Relaxed surfaces of SnMoO4F2 (P-1)

Miller indices refer to the conventional cell with roughly a = 5.5 Å, b = 5.5 Å, c = 6.6 Å, alpha = 77.5°, beta = 102.5°, gamma = 92.2°. A slab's termination, or an adsorbate's site, needn't be the most stable one. Unless it was free, the lattice is the bulk crystal's, which may come from another functional.

A (001) slab (8 F, 4 Mo, 16 O and 4 Sn atoms), relaxed in r2SCAN+rVV10:
32
Lattice="5.5072 0 0 -0.27 5.5163 0 0 0 27.5924" pbc="T T F"
F 3.403 0.754 7.322
O 0.636 3.13 7.462
Mo 0.46 3.429 9.084
O 4.679 4.637 9.132
Sn 3.465 0.538 9.197
F 2 1.911 9.424
O 1.888 4.546 9.589
O 4.881 1.933 9.734
O 3.476 0.413 11.3
O 0.664 3.329 11.443
F 0.828 0.438 11.646
Sn 4.884 1.816 11.85
O 3.394 3.224 11.79
Mo 2.112 4.417 11.919
O 1.981 4.685 13.56
F 4.887 1.605 13.745
F 2.109 1.91 13.847
O 4.745 4.347 14.032
Sn 2.112 1.7 15.742
Mo 4.614 4.615 15.673
O 3.602 0.292 15.803
F 0.661 3.078 15.946
O 0.824 0.187 16.149
O 3.52 3.103 16.293
O 2.115 1.583 17.859
O 4.837 4.486 18.004
F 4.996 1.605 18.168
Sn 3.53 2.977 18.396
Mo 1.029 0.087 18.508
O 2.046 4.395 18.461
O 0.853 0.386 20.131
F 3.592 2.762 20.271

A (001) slab (12 F, 6 Mo, 24 O and 6 Sn atoms), relaxed in r2SCAN+rVV10 with the first 20 atoms held:
48
Lattice="5.5072 0 0 -0.27 5.5163 0 0 0 34.1377" pbc="T T F"
O 1.977 4.674 13.567
F 4.885 1.615 13.757
F 2.111 1.9 13.835
O 4.748 4.358 14.025
Sn 2.116 1.708 15.735
Mo 4.61 4.614 15.669
O 3.585 0.277 15.803
F 0.682 3.104 15.931
O 0.807 0.215 16.155
O 3.548 3.085 16.282
O 2.109 1.603 17.856
O 4.849 4.473 17.982
F 4.974 1.584 18.207
O 2.071 4.411 18.334
Sn 3.54 2.979 18.403
Mo 1.046 0.074 18.469
O 0.908 0.329 20.112
F 3.545 2.787 20.302
F 0.771 3.072 20.381
O 3.679 0.014 20.571
F 3.402 0.754 7.33
O 0.634 3.129 7.469
Mo 0.456 3.426 9.092
O 4.672 4.63 9.14
Sn 3.462 0.536 9.205
F 2 1.912 9.432
O 1.882 4.547 9.597
O 4.881 1.928 9.742
O 3.473 0.41 11.308
O 0.663 3.323 11.449
F 0.823 0.433 11.657
O 3.394 3.222 11.791
Sn 4.881 1.812 11.859
Mo 2.109 4.413 11.925
Mo 3.547 0.275 22.213
O 2.262 1.465 22.347
Sn 0.775 2.876 22.279
F 4.833 4.255 22.48
O 4.993 1.365 22.688
O 2.183 4.277 22.829
O 0.776 2.76 24.396
O 3.774 0.141 24.54
F 3.656 2.776 24.706
Sn 2.194 4.151 24.933
O 0.984 0.057 24.998
Mo 5.2 1.261 25.046
O 5.023 1.559 26.668
F 2.254 3.934 26.808
